Relaxed structures from a DFT study of interstitial H in amorphous In-Ga-Zn oxide (In:Ga:Zn = 1:3:6)

They can include metastable forms and reference structures, such as a clean host or a free molecule. Learned potentials proposed many of the starting structures, and made any amorphous part.

A periodic cell (Ga21HIn7O84Zn42, charge +1), relaxed in r2SCAN:
155
Lattice="12.4301 0 0 0 12.4301 0 0 0 12.4301" pbc="T T T"
Ga 8.107 9.482 0.109
Zn 3.329 1.421 0.319
O 0.578 4.277 0.325
Zn 5.583 11.412 0.263
Zn 6.265 6.888 0.377
Ga 3.585 8.775 0.356
Zn 5.212 4.084 0.804
O 3.563 5.16 0.906
O 7.48 11.06 0.909
O 5.034 9.727 1.005
Ga 8.781 12.358 1.031
Zn 11.432 3.303 1.235
Zn 11.084 8.605 1.249
O 4.451 0.215 1.353
Ga 2.046 4.23 1.4
O 9.139 8.695 1.379
O 11.471 6.614 1.529
O 10.516 12.066 1.519
O 2.476 2.484 1.735
Zn 9.519 5.926 1.688
O 0.938 10.539 1.682
O 2.648 8.216 1.873
O 9.694 3.914 2.084
O 5.773 6.404 2.132
Zn 5.936 1.118 2.158
O 7.891 1.093 2.218
O 5.942 3.086 2.274
Zn 7.945 3.212 2.581
In 3.679 6.485 2.737
Zn 11.801 11.262 2.686
O 1.81 5.316 2.891
Zn 5.321 9.498 2.873
Ga 2.097 9.73 2.859
O 12.331 2.838 2.972
Zn 0.241 6.517 2.958
O 11.171 9.342 3.12
Ga 1.497 1.98 3.244
Zn 3.611 12.338 3.159
O 8.514 6.665 3.28
O 1.753 0.21 3.513
In 9.144 8.875 3.533
Ga 6.568 7.173 3.562
O 3.737 10.447 3.58
Zn 10.617 3.292 3.745
O 7.038 9.021 3.84
Zn 8.556 0.345 3.882
O 4.57 7.907 3.999
O 5.089 0.9 4.05
In 5.048 3.165 4.218
O 7.379 3.839 4.416
O 4.19 5.051 4.414
O 9.553 1.895 4.549
O 0.895 7.361 4.453
O 1.256 10.053 4.465
O 9.229 11.017 4.47
H 10.197 11.237 4.515
O 11.693 12.181 4.452
O 2.671 2.707 4.553
Zn 2.241 4.595 4.668
O 10.574 4.761 5.027
In 8.552 5.515 5.074
In 11.985 8.902 5.062
Ga 0.962 11.788 5.124
Zn 3.753 9.309 5.226
O 6.712 6.676 5.355
O 9.956 8.209 5.478
O 7.457 0.41 5.586
Zn 10.968 1.101 5.589
Zn 7.967 2.457 5.626
Ga 5.65 0.568 5.817
Zn 6.987 8.564 5.914
Zn 4.998 5.935 5.986
O 5.443 2.389 6.197
O 1.085 4.773 6.172
Zn 1.363 6.72 6.242
O 1.994 0.323 6.34
Ga 11.781 4.266 6.306
Zn 2.426 2.161 6.41
Zn 8.554 11.391 6.396
O 5.218 8.995 6.549
O 12.339 10.74 6.623
O 11.842 2.455 6.723
O 3.271 6.422 6.917
O 12.354 7.844 6.948
O 2.695 9.659 6.897
O 9.97 0.184 7.13
O 8.698 5.927 7.118
O 7.776 9.855 7.193
O 5.023 11.978 7.209
In 10.405 7.166 7.3
Zn 3.036 11.54 7.375
O 8.18 2.822 7.457
O 5.663 4.997 7.622
Zn 3.86 8.171 7.639
O 3.248 3.369 7.667
Zn 0.924 9.414 7.665
Ga 5.178 3.256 7.803
O 11.119 5.071 7.887
Zn 5.901 10.264 7.852
Ga 11.35 11.564 7.95
Ga 8.799 1.278 8.218
Zn 9.228 4.246 8.239
Ga 2.897 5.127 8.255
Zn 7.093 6.062 8.379
Ga 11.821 2.101 8.561
O 7.579 0.091 8.805
O 12.412 0.399 8.816
O 1.368 6.114 8.819
O 10.444 10.331 8.878
O 6.78 7.861 9
In 8.534 9.233 9.079
O 10.071 2.269 9.227
Zn 5.191 0.055 9.259
O 5.275 2.163 9.319
Ga 12.329 5.116 9.321
O 10.011 7.758 9.309
O 3.155 11.916 9.306
O 0.401 3.343 9.466
O 3.478 8.197 9.474
O 0.793 9.094 9.535
O 8.324 5.174 9.704
O 5.419 10.159 9.772
O 3.57 4.796 9.936
Ga 1.766 7.611 9.975
Zn 3.374 10.126 9.992
Zn 1.507 0.167 10.125
Zn 11.351 9.194 10.161
Zn 3.541 2.934 10.307
Ga 5.719 8.407 10.431
Zn 7.941 11.918 10.588
Zn 9.695 6.394 10.661
O 11.515 5.793 10.756
O 8.644 10.163 10.906
Ga 6.162 2.001 11.032
O 6.066 0.149 11.139
O 2.219 1.758 11.129
Zn 9.609 2.244 11.155
Zn 0.612 2.843 11.371
O 7.752 2.849 11.375
Ga 7.693 4.711 11.381
Zn 3.557 5.913 11.48
O 0.362 11.821 11.478
O 1.81 6.917 11.647
O 9.226 0.42 11.731
O 4.571 7.585 11.752
O 7.065 8.218 11.752
O 2.602 9.935 11.773
O 6.036 5.184 11.88
O 4.728 2.621 11.98
O 11.895 9.053 12.021
O 11.324 2.2 12.076
Zn 11.267 0.197 12.22
O 8.884 5.766 12.31
Zn 0.125 6.232 12.319
Ga 0.85 10.26 12.277

A periodic cell (Ga21HIn7O84Zn42, charge +1), relaxed in HSE06:
155
Lattice="12.4301 0 0 0 12.4301 0 0 0 12.4301" pbc="T T T"
Ga 8.11 9.489 0.112
Zn 3.334 1.432 0.326
O 0.587 4.274 0.332
Zn 5.584 11.421 0.272
Zn 6.25 6.878 0.369
Ga 3.593 8.781 0.356
Zn 5.21 4.075 0.802
O 3.57 5.163 0.905
O 7.482 11.07 0.892
O 5.032 9.732 1.009
Ga 8.781 12.362 1.03
Zn 11.447 3.285 1.243
Zn 11.076 8.604 1.249
O 4.46 0.224 1.361
Ga 2.055 4.239 1.399
O 9.136 8.718 1.39
O 11.477 6.619 1.526
O 10.508 12.065 1.525
O 2.472 2.493 1.734
Zn 9.532 5.91 1.679
O 0.937 10.528 1.69
O 2.67 8.22 1.878
O 9.698 3.906 2.082
O 5.766 6.436 2.138
Zn 5.934 1.128 2.184
O 7.89 1.083 2.224
O 5.941 3.093 2.291
Zn 7.952 3.197 2.592
In 3.692 6.489 2.741
Zn 11.794 11.256 2.694
O 1.829 5.329 2.884
Zn 5.302 9.475 2.875
Ga 2.096 9.727 2.863
O 12.337 2.832 2.979
Zn 0.255 6.517 2.95
O 11.162 9.338 3.129
Ga 1.503 1.977 3.242
Zn 3.619 12.333 3.166
O 8.519 6.657 3.282
O 1.759 0.213 3.514
In 9.148 8.868 3.537
Ga 6.59 7.167 3.562
O 3.73 10.442 3.586
Zn 10.617 3.294 3.742
O 7.046 9.01 3.839
Zn 8.565 0.339 3.887
O 4.562 7.902 4.012
O 5.085 0.909 4.07
In 5.061 3.168 4.227
O 7.394 3.837 4.422
O 4.201 5.04 4.408
O 9.563 1.887 4.543
O 2.668 2.705 4.549
O 0.885 7.368 4.45
O 1.248 10.052 4.464
O 9.232 11.014 4.479
H 10.194 11.227 4.526
O 11.701 12.178 4.458
Zn 2.248 4.588 4.656
O 10.56 4.748 5.034
In 8.55 5.513 5.072
In 11.986 8.898 5.056
Ga 0.964 11.784 5.121
Zn 3.752 9.307 5.233
O 6.716 6.673 5.35
O 9.966 8.21 5.473
O 7.454 0.413 5.585
Zn 10.968 1.094 5.594
Zn 7.986 2.45 5.624
Ga 5.655 0.582 5.831
Zn 6.968 8.572 5.905
Zn 4.995 5.936 5.979
O 1.069 4.774 6.139
O 5.444 2.4 6.2
Zn 1.349 6.711 6.236
O 1.99 0.322 6.334
Ga 11.775 4.263 6.303
Zn 2.414 2.164 6.401
Zn 8.552 11.397 6.404
O 5.212 8.992 6.563
O 12.333 10.736 6.628
O 11.844 2.457 6.726
O 3.266 6.42 6.915
O 12.342 7.839 6.936
O 2.691 9.662 6.898
O 9.978 0.182 7.133
O 8.703 5.937 7.104
O 7.774 9.856 7.197
O 5.025 11.987 7.213
In 10.403 7.169 7.287
O 8.215 2.818 7.447
Zn 3.034 11.544 7.373
O 5.658 5.001 7.625
Zn 3.843 8.17 7.643
O 3.24 3.38 7.659
Zn 0.916 9.404 7.654
Ga 5.161 3.266 7.801
O 11.118 5.074 7.877
Zn 5.901 10.267 7.854
Ga 11.353 11.563 7.952
Ga 8.816 1.28 8.22
Zn 9.225 4.258 8.227
Ga 2.903 5.136 8.257
Zn 7.094 6.07 8.378
Ga 11.821 2.097 8.558
O 7.604 0.099 8.806
O 12.412 0.399 8.815
O 1.365 6.103 8.812
O 10.438 10.346 8.889
O 6.8 7.867 9.019
In 8.544 9.239 9.068
O 10.081 2.258 9.231
Zn 5.148 0.057 9.274
O 5.268 2.172 9.313
Ga 12.327 5.111 9.306
O 10.006 7.763 9.283
O 3.142 11.899 9.309
O 0.387 3.342 9.467
O 3.446 8.188 9.469
O 0.778 9.081 9.524
O 8.321 5.173 9.698
O 5.405 10.147 9.77
O 3.566 4.803 9.936
Ga 1.747 7.604 9.967
Zn 3.364 10.106 9.997
Zn 1.504 0.172 10.134
Zn 11.351 9.202 10.159
Zn 3.55 2.943 10.315
Ga 5.748 8.422 10.444
Zn 9.698 6.388 10.637
Zn 7.938 11.918 10.588
O 11.517 5.797 10.735
O 8.615 10.152 10.893
Ga 6.166 2.002 11.014
O 6.056 0.155 11.126
O 2.222 1.767 11.13
Zn 9.614 2.231 11.15
Zn 0.608 2.845 11.371
O 7.753 2.849 11.355
Ga 7.705 4.707 11.377
Zn 3.546 5.93 11.478
O 0.371 11.827 11.497
O 1.795 6.91 11.635
O 9.223 0.417 11.736
O 4.572 7.6 11.736
O 7.061 8.226 11.779
O 2.594 9.927 11.781
O 6.057 5.172 11.894
O 4.741 2.615 11.976
O 11.884 9.077 12.025
O 11.326 2.196 12.083
Zn 11.269 0.198 12.235
O 8.898 5.758 12.297
Zn 0.116 6.214 12.308
Ga 0.849 10.263 12.288

A periodic cell (Ga21In7O84Zn42), relaxed in r2SCAN:
154
Lattice="12.4301 0 0 0 12.4301 0 0 0 12.4301" pbc="T T T"
Ga 8.143 9.479 0.123
Zn 3.369 1.436 0.319
O 0.619 4.277 0.318
Zn 5.616 11.387 0.312
Zn 6.24 6.916 0.384
Ga 3.607 8.792 0.379
Zn 5.208 4.088 0.819
O 3.575 5.184 0.947
O 7.517 11.068 0.896
Ga 8.811 12.369 1.034
O 5.059 9.703 1.069
Zn 11.483 3.273 1.219
O 4.521 0.244 1.344
Zn 11.105 8.612 1.278
Ga 2.059 4.231 1.434
O 9.156 8.712 1.422
O 11.508 6.618 1.52
O 10.541 12.068 1.518
O 2.526 2.49 1.742
Zn 9.608 5.878 1.669
O 0.917 10.582 1.724
O 2.652 8.25 1.887
Zn 6.004 1.151 2.149
O 9.767 3.882 2.077
O 7.946 1.114 2.217
O 5.726 6.549 2.163
O 5.999 3.119 2.272
Zn 8.021 3.183 2.591
In 3.644 6.514 2.801
Zn 11.708 11.281 2.814
O 12.41 2.829 2.937
O 1.79 5.324 2.914
Ga 2.111 9.788 2.863
Zn 0.228 6.541 2.988
Zn 5.265 9.335 2.958
O 11.233 9.338 3.133
Ga 1.552 1.931 3.248
Zn 3.766 12.32 3.162
O 8.623 6.558 3.266
O 1.93 0.188 3.511
Ga 6.817 7.066 3.481
In 9.165 9.056 3.565
O 3.777 10.438 3.59
Zn 10.711 3.256 3.739
O 7.019 8.916 3.805
Zn 8.665 0.272 3.856
O 5.198 0.923 4.056
In 5.127 3.18 4.232
O 4.349 7.861 4.207
O 7.418 3.811 4.422
O 4.194 5.021 4.398
O 9.121 10.973 4.385
O 11.92 12.38 4.411
O 9.61 1.875 4.504
O 0.85 7.379 4.487
O 1.341 10.053 4.527
O 2.685 2.695 4.566
Zn 2.245 4.568 4.675
O 10.613 4.724 5.025
In 8.604 5.467 5.106
In 11.987 8.962 5.101
Ga 1.089 11.83 5.115
O 6.753 6.648 5.298
Zn 3.601 9.324 5.275
O 9.967 8.22 5.487
Zn 10.969 1.04 5.6
Zn 8.063 2.421 5.599
O 7.529 0.457 5.654
Ga 5.726 0.589 5.84
Zn 4.951 6.091 5.88
Zn 6.949 8.563 5.864
O 5.381 2.389 6.22
O 1.099 4.78 6.183
Zn 1.359 6.73 6.25
Zn 8.652 11.28 6.225
Ga 11.803 4.248 6.326
O 2.072 0.341 6.378
Zn 2.541 2.17 6.425
O 5.214 9.016 6.556
O 12.341 10.756 6.612
O 11.807 2.445 6.741
O 3.265 6.459 6.928
O 12.368 7.865 6.983
O 2.699 9.703 6.995
O 9.961 0.153 7.131
O 8.719 5.917 7.133
O 7.795 9.843 7.174
O 5.074 11.994 7.223
In 10.419 7.178 7.301
O 8.182 2.825 7.441
Zn 3.097 11.572 7.432
O 5.641 5.057 7.576
O 3.268 3.387 7.73
Zn 3.885 8.196 7.667
Zn 0.913 9.447 7.7
Ga 5.212 3.306 7.806
Zn 5.94 10.274 7.842
O 11.133 5.078 7.893
Ga 11.355 11.568 7.949
Ga 8.772 1.248 8.177
Zn 9.24 4.227 8.259
Ga 2.949 5.166 8.273
Zn 7.092 6.061 8.361
Ga 11.814 2.092 8.568
O 12.423 0.395 8.828
O 1.398 6.121 8.844
O 7.543 0.128 8.87
O 10.462 10.334 8.892
O 6.804 7.853 9.015
In 8.55 9.245 9.062
Zn 5.306 0.083 9.248
O 10.053 2.249 9.21
O 5.329 2.208 9.326
Ga 12.353 5.12 9.318
O 10.022 7.764 9.312
O 3.215 11.949 9.353
O 0.396 3.341 9.466
O 3.488 8.225 9.498
O 0.791 9.106 9.566
O 8.319 5.17 9.707
O 5.461 10.162 9.777
O 3.612 4.831 9.962
Ga 1.778 7.633 9.989
Zn 3.42 10.155 10.026
Zn 1.54 0.177 10.13
Zn 11.354 9.212 10.194
Zn 3.575 2.951 10.284
Ga 5.75 8.416 10.438
Zn 9.714 6.392 10.645
Zn 7.954 11.908 10.626
O 11.539 5.801 10.754
O 8.669 10.15 10.908
Ga 6.19 2.009 11.049
O 2.256 1.776 11.124
Zn 9.627 2.235 11.14
O 6.087 0.159 11.18
Zn 0.648 2.847 11.362
O 7.78 2.856 11.406
Ga 7.718 4.717 11.4
Zn 3.552 5.928 11.515
O 0.402 11.838 11.489
O 9.262 0.417 11.732
O 1.823 6.94 11.664
O 4.583 7.602 11.755
O 7.087 8.223 11.77
O 2.623 9.96 11.804
O 6.074 5.197 11.932
O 11.354 2.197 12.05
O 4.75 2.646 11.977
O 11.904 9.086 12.05
Zn 11.302 0.198 12.233
O 8.938 5.756 12.304
Zn 0.149 6.227 12.32
Ga 0.867 10.287 12.325

A periodic cell (Ga21HIn7O84Zn42, charge -1), relaxed in r2SCAN:
155
Lattice="12.4301 0 0 0 12.4301 0 0 0 12.4301" pbc="T T T"
Ga 8.182 9.531 0.124
O 0.584 4.406 0.285
Zn 5.652 11.488 0.324
Zn 6.264 6.878 0.39
Ga 3.67 8.843 0.351
Zn 3.349 1.558 0.479
Zn 5.166 4.19 0.877
O 3.509 5.266 0.905
O 7.575 11.101 0.938
O 5.105 9.798 1.024
Zn 11.381 3.521 1.125
Ga 8.845 12.411 1.189
Zn 11.291 8.652 1.328
O 4.503 0.266 1.381
O 11.445 6.569 1.439
O 9.328 8.854 1.351
Ga 1.966 4.404 1.475
Zn 9.516 5.952 1.638
O 0.75 9.992 1.695
O 2.523 2.706 1.822
O 2.766 8.185 1.779
O 10.658 12.156 1.819
O 9.677 3.966 2.066
O 5.803 6.262 2.11
O 7.917 1.198 2.16
Zn 6.007 1.082 2.274
O 5.927 3.09 2.261
Zn 7.963 3.152 2.485
Zn 0.121 11.603 2.603
O 1.714 0.255 2.763
O 12.28 2.942 2.775
In 3.624 6.534 2.792
Zn 5.267 9.541 2.908
O 1.694 5.496 2.961
Ga 1.942 9.352 3.091
Zn 3.564 12.224 3.095
Ga 1.367 1.995 3.158
Zn 12.258 6.583 3.154
O 8.519 6.593 3.26
O 11.245 8.494 3.337
Ga 6.548 7.147 3.534
In 9.138 8.749 3.458
O 3.543 10.359 3.628
Zn 10.24 0.03 3.732
Zn 10.648 3.293 3.693
O 7.087 9.009 3.779
O 4.775 7.878 3.889
O 5.008 0.867 4.074
In 5.236 3.203 4.247
O 0.722 10.412 4.262
O 7.432 3.698 4.393
O 4.17 4.974 4.43
O 2.105 7.973 4.393
O 9.741 1.745 4.451
O 12.108 0.489 4.553
O 2.232 2.665 4.639
Zn 2.221 4.571 4.646
O 9.757 10.767 4.56
H 12.086 6.311 4.687
In 8.5 5.411 5.082
O 10.461 4.496 5.195
Zn 3.706 9.033 5.199
In 11.395 9.469 5.193
O 6.722 6.596 5.32
Zn 8.095 2.168 5.399
Ga 0.89 11.848 5.413
Zn 1.096 6.953 5.65
O 7.438 0.357 5.679
O 9.45 8.251 5.669
Ga 5.641 0.556 5.827
Zn 11.027 1.43 5.867
Zn 7.211 8.523 5.899
Zn 5.022 5.914 6.013
Zn 8.65 11.357 6.076
O 5.347 2.366 6.218
O 1.139 5.049 6.196
O 2.171 0.305 6.317
Ga 11.877 4.394 6.348
Zn 2.199 2.214 6.487
O 5.299 8.904 6.484
O 12.176 8.056 6.626
O 12.283 10.898 6.736
O 12.14 2.608 6.916
O 3.389 6.45 6.928
O 2.691 9.718 6.864
O 8.665 5.872 7.12
O 10.021 0.249 7.164
O 8.402 2.795 7.208
O 7.78 10.013 7.189
In 10.328 7.166 7.262
O 5.061 11.987 7.273
Zn 3.117 11.529 7.458
O 5.733 4.921 7.611
Zn 3.891 8.183 7.619
Zn 0.938 9.361 7.55
O 3.145 3.413 7.667
Ga 5.06 3.254 7.808
Zn 5.892 10.233 7.757
O 11.137 5.176 7.899
Ga 11.329 11.7 8.121
Ga 8.786 1.311 8.167
Zn 9.215 4.236 8.178
Ga 2.789 5.211 8.173
Zn 7.08 6.053 8.387
Ga 11.853 2.211 8.734
O 1.315 6.246 8.777
O 10.447 10.4 8.943
O 7.576 0.291 8.993
O 0.003 0.491 8.984
O 6.852 7.862 9.029
In 8.533 9.345 9.021
Zn 5.37 0.088 9.247
O 10.058 2.31 9.249
O 9.963 7.806 9.253
O 5.233 2.202 9.354
Ga 12.318 5.249 9.357
O 3.46 8.306 9.436
O 0.731 9.122 9.423
O 3.174 11.968 9.37
O 0.407 3.49 9.579
O 8.328 5.137 9.689
O 5.506 10.181 9.737
O 3.471 4.871 9.895
Ga 1.775 7.704 9.922
Zn 3.478 10.185 10.003
Zn 11.329 9.129 10.118
Zn 1.577 0.177 10.294
Zn 3.529 3.032 10.369
Ga 5.839 8.463 10.462
Zn 9.629 6.439 10.627
Zn 8.004 12.007 10.717
O 11.471 5.944 10.755
O 8.586 10.204 10.883
Ga 6.127 2.042 11.076
O 6.1 0.193 11.204
O 2.239 1.811 11.22
Zn 9.603 2.219 11.178
O 7.757 2.84 11.399
Zn 0.683 2.928 11.445
Ga 7.665 4.703 11.366
Zn 3.541 5.984 11.461
O 1.815 7.014 11.589
O 4.624 7.652 11.699
O 0.454 11.839 11.71
O 6.004 5.193 11.838
O 7.124 8.236 11.838
O 2.645 9.976 11.764
O 9.388 0.384 11.882
O 11.898 8.993 11.941
O 4.714 2.708 12.011
O 11.349 2.26 12.061
O 8.834 5.793 12.279
Zn 0.141 6.373 12.29
Ga 0.88 10.141 12.265
Zn 11.361 0.294 12.355

A periodic cell (Ga21HIn7O84Zn42, charge -1), relaxed in HSE06:
155
Lattice="12.4301 0 0 0 12.4301 0 0 0 12.4301" pbc="T T T"
Ga 8.168 9.536 0.126
O 0.589 4.4 0.294
Ga 3.675 8.843 0.349
Zn 5.646 11.494 0.332
Zn 6.249 6.866 0.381
Zn 3.357 1.561 0.478
Zn 5.171 4.176 0.871
O 3.52 5.262 0.904
O 7.571 11.111 0.924
O 5.1 9.799 1.025
Zn 11.396 3.493 1.14
Ga 8.842 12.411 1.182
Zn 11.26 8.655 1.315
O 4.508 0.271 1.391
O 11.444 6.585 1.424
O 9.307 8.873 1.36
Ga 1.978 4.411 1.471
Zn 9.522 5.939 1.631
O 0.776 10.013 1.71
O 2.518 2.711 1.811
O 2.785 8.186 1.783
O 10.646 12.154 1.822
O 9.684 3.96 2.064
O 5.795 6.285 2.116
O 7.917 1.191 2.156
Zn 6.005 1.092 2.298
O 5.932 3.097 2.278
Zn 7.975 3.136 2.496
Zn 0.134 11.606 2.634
O 1.719 0.269 2.796
O 12.288 2.941 2.795
In 3.638 6.536 2.785
Zn 5.252 9.529 2.906
O 1.718 5.503 2.953
Zn 12.282 6.6 3.123
Ga 1.952 9.355 3.092
Zn 3.567 12.228 3.104
Ga 1.383 2.011 3.158
O 8.517 6.589 3.256
O 11.229 8.517 3.329
Ga 6.544 7.149 3.539
In 9.132 8.734 3.46
O 3.544 10.359 3.633
Zn 10.221 0.026 3.731
Zn 10.645 3.298 3.696
O 7.088 8.999 3.779
O 4.768 7.872 3.898
O 5.011 0.876 4.089
In 5.267 3.216 4.257
O 0.722 10.405 4.28
O 9.744 1.749 4.45
O 7.443 3.7 4.401
O 4.189 4.965 4.428
O 2.092 7.977 4.386
O 12.084 0.455 4.562
O 2.238 2.673 4.639
Zn 2.239 4.577 4.645
O 9.746 10.764 4.569
H 12.039 6.316 4.657
In 8.502 5.42 5.072
O 10.456 4.513 5.187
Zn 3.696 9.031 5.203
In 11.38 9.477 5.179
O 6.728 6.592 5.315
Zn 8.109 2.17 5.412
Ga 0.875 11.839 5.427
Zn 1.036 6.959 5.603
O 7.436 0.36 5.676
O 9.447 8.251 5.662
Ga 5.649 0.564 5.833
Zn 11.02 1.416 5.87
Zn 7.199 8.529 5.892
Zn 5.034 5.903 6.016
Zn 8.644 11.359 6.087
O 5.35 2.372 6.219
O 1.116 5.063 6.155
O 2.152 0.301 6.325
Ga 11.869 4.399 6.337
Zn 2.236 2.208 6.476
O 5.294 8.905 6.493
O 12.148 8.066 6.606
O 12.267 10.893 6.745
O 12.105 2.62 6.913
O 2.686 9.712 6.871
O 3.422 6.434 6.95
O 8.669 5.877 7.104
O 10.019 0.248 7.177
O 8.419 2.79 7.214
In 10.318 7.172 7.249
O 7.785 10.008 7.202
O 5.062 11.99 7.269
Zn 3.119 11.527 7.45
Zn 0.924 9.352 7.537
O 5.747 4.913 7.62
Zn 3.885 8.179 7.625
O 3.156 3.418 7.67
Ga 5.067 3.255 7.81
Zn 5.897 10.234 7.757
O 11.139 5.191 7.883
Ga 11.324 11.699 8.13
Ga 8.795 1.315 8.181
Zn 9.217 4.246 8.162
Ga 2.825 5.215 8.195
Zn 7.089 6.057 8.39
Ga 11.849 2.21 8.723
O 1.332 6.223 8.777
O 7.576 0.317 9.005
O 0 0.494 8.976
O 6.869 7.865 9.044
In 8.543 9.343 9.02
O 10.437 10.423 8.975
O 9.964 7.813 9.23
Zn 5.334 0.085 9.258
O 10.066 2.301 9.255
Ga 12.324 5.244 9.334
O 5.233 2.203 9.352
O 3.438 8.298 9.436
O 0.717 9.094 9.405
O 3.171 11.953 9.368
O 0.388 3.487 9.578
O 8.335 5.133 9.684
O 5.493 10.168 9.735
O 3.487 4.866 9.909
Ga 1.763 7.693 9.917
Zn 3.471 10.169 10.009
Zn 11.334 9.135 10.119
Zn 1.577 0.185 10.294
Zn 3.547 3.025 10.375
Ga 5.859 8.471 10.47
Zn 9.64 6.427 10.604
O 11.485 5.957 10.723
Zn 7.993 12 10.715
O 8.549 10.19 10.875
Ga 6.14 2.035 11.062
O 6.088 0.192 11.198
O 2.241 1.819 11.219
Zn 9.61 2.203 11.175
O 7.762 2.838 11.385
Zn 0.676 2.929 11.441
Ga 7.683 4.697 11.361
Zn 3.533 5.998 11.465
O 1.805 7.009 11.581
O 4.626 7.659 11.689
O 0.463 11.844 11.719
O 6.03 5.178 11.85
O 2.64 9.968 11.77
O 9.386 0.374 11.879
O 7.115 8.239 11.857
O 4.734 2.694 12.009
O 11.895 9.028 11.95
O 11.352 2.249 12.071
O 8.853 5.781 12.264
Zn 0.133 6.351 12.276
Ga 0.885 10.154 12.285
Zn 11.358 0.284 12.364

A periodic cell (Ga21HIn7O84Zn42, charge +1), relaxed in r2SCAN:
155
Lattice="12.4301 0 0 0 12.4301 0 0 0 12.4301" pbc="T T T"
Ga 8.043 9.482 0.044
Zn 5.53 11.398 0.213
Zn 3.532 1.429 0.309
O 0.574 4.259 0.339
Ga 3.607 8.725 0.318
Zn 6.287 6.829 0.363
Zn 5.29 3.945 0.738
O 3.638 5.093 0.825
O 7.442 11.057 0.858
O 5.028 9.715 0.975
Ga 8.769 12.291 1.092
Zn 11.461 3.285 1.249
Zn 11.028 8.426 1.172
Ga 2.09 4.262 1.342
O 9.138 8.782 1.297
O 4.532 0.181 1.412
O 2.559 2.517 1.642
O 11.536 6.535 1.562
Zn 9.527 5.851 1.737
O 0.897 10.076 1.681
O 2.748 8.053 1.778
O 10.508 12.019 1.846
O 9.735 3.86 2.098
O 5.838 6.354 2.124
O 5.968 2.934 2.25
Zn 6.081 0.926 2.336
O 8.035 0.989 2.356
Zn 7.999 3.051 2.582
Zn 11.805 10.784 2.626
In 3.741 6.409 2.682
Zn 5.203 9.437 2.833
O 1.818 5.29 2.862
Zn 0.423 6.725 2.902
O 12.323 2.615 2.973
Ga 1.64 2.016 3.146
Ga 1.901 9.302 3.078
Zn 3.638 12.14 3.119
O 11.087 8.945 3.171
O 8.531 6.644 3.293
O 1.816 0.233 3.394
In 9.021 8.866 3.434
Ga 6.54 7.176 3.586
O 3.491 10.258 3.631
Zn 9.604 0.162 3.656
Zn 10.692 3.38 3.766
O 6.979 9.04 3.784
H 11.988 1.114 3.89
O 4.643 7.824 3.969
O 5.088 0.72 4.105
O 1.487 7.744 4.101
In 5.096 3.113 4.176
O 0.639 10.345 4.251
O 7.376 3.753 4.383
O 4.252 5.015 4.374
O 9.662 1.892 4.51
O 2.708 2.723 4.508
O 11.846 0.42 4.578
O 9.582 10.871 4.568
Zn 2.323 4.612 4.672
Ga 1.033 11.965 5.002
O 10.558 4.791 5.061
In 8.485 5.433 5.091
Zn 3.928 9.204 5.223
In 11.312 9.532 5.257
O 6.739 6.673 5.37
Zn 7.977 2.283 5.488
O 9.464 8.343 5.696
O 7.45 0.444 5.845
Ga 5.644 0.528 5.889
O 1.002 5.134 5.905
Zn 5.008 5.957 5.949
Zn 1.4 7.051 5.932
Zn 10.835 1.394 5.954
Zn 7.254 8.55 5.993
O 5.315 2.356 6.17
Zn 8.626 11.396 6.184
O 2.069 0.31 6.294
Ga 11.838 4.412 6.317
Zn 2.471 2.14 6.353
O 5.338 8.949 6.544
O 12.193 8.013 6.557
O 12.237 10.928 6.682
O 12.026 2.629 6.849
O 3.256 6.49 6.807
O 2.655 9.604 6.754
O 8.693 5.904 7.124
O 8.501 2.922 7.215
O 9.93 0.262 7.299
In 10.374 7.163 7.251
O 7.755 10.07 7.285
Zn 3.001 11.452 7.341
O 4.968 11.97 7.305
O 3.143 3.494 7.504
Zn 0.858 9.426 7.512
O 5.643 4.99 7.586
Zn 3.912 8.174 7.599
Ga 5.04 3.285 7.737
O 11.177 5.177 7.901
Zn 5.879 10.274 7.862
Ga 11.323 11.671 8.112
Ga 2.851 5.224 8.171
Ga 8.85 1.494 8.265
Zn 9.309 4.318 8.26
Zn 7.086 6.01 8.376
Ga 11.912 2.225 8.68
O 1.32 6.183 8.712
O 10.45 10.353 8.938
O 12.402 0.489 8.962
O 6.817 7.835 8.951
In 8.547 9.229 9.026
O 5.132 2.158 9.216
Zn 4.882 0.068 9.336
O 10.16 2.453 9.292
O 10.009 7.749 9.27
O 2.999 11.817 9.287
O 7.595 0.898 9.381
Ga 12.353 5.18 9.367
O 3.457 8.142 9.404
O 0.758 9.058 9.384
O 0.501 3.443 9.575
O 8.319 5.153 9.726
O 3.535 4.816 9.844
O 5.372 10.084 9.759
Ga 1.749 7.611 9.911
Zn 3.363 10.042 9.958
Zn 11.36 9.114 10.107
Zn 1.479 0.136 10.27
Zn 3.601 2.981 10.351
Ga 5.766 8.361 10.395
Zn 7.912 11.947 10.65
Zn 9.661 6.407 10.664
Ga 6.341 1.897 10.756
O 11.496 5.858 10.768
O 8.499 10.189 10.828
O 5.924 0.06 11.071
O 2.296 1.731 11.162
Zn 9.65 2.173 11.197
Zn 0.69 2.799 11.436
Ga 7.744 4.653 11.423
Zn 3.586 5.901 11.419
O 7.82 2.804 11.481
O 1.802 6.861 11.559
O 4.606 7.558 11.69
O 7.107 8.136 11.712
O 2.583 9.835 11.715
O 0.387 11.748 11.658
O 9.353 0.319 11.847
O 4.901 2.544 11.838
O 6.073 5.139 11.863
O 11.863 8.936 11.954
O 11.391 2.128 12.124
O 8.92 5.747 12.341
Zn 0.142 6.213 12.318
Ga 0.851 10.091 12.278
Zn 11.319 0.17 12.394
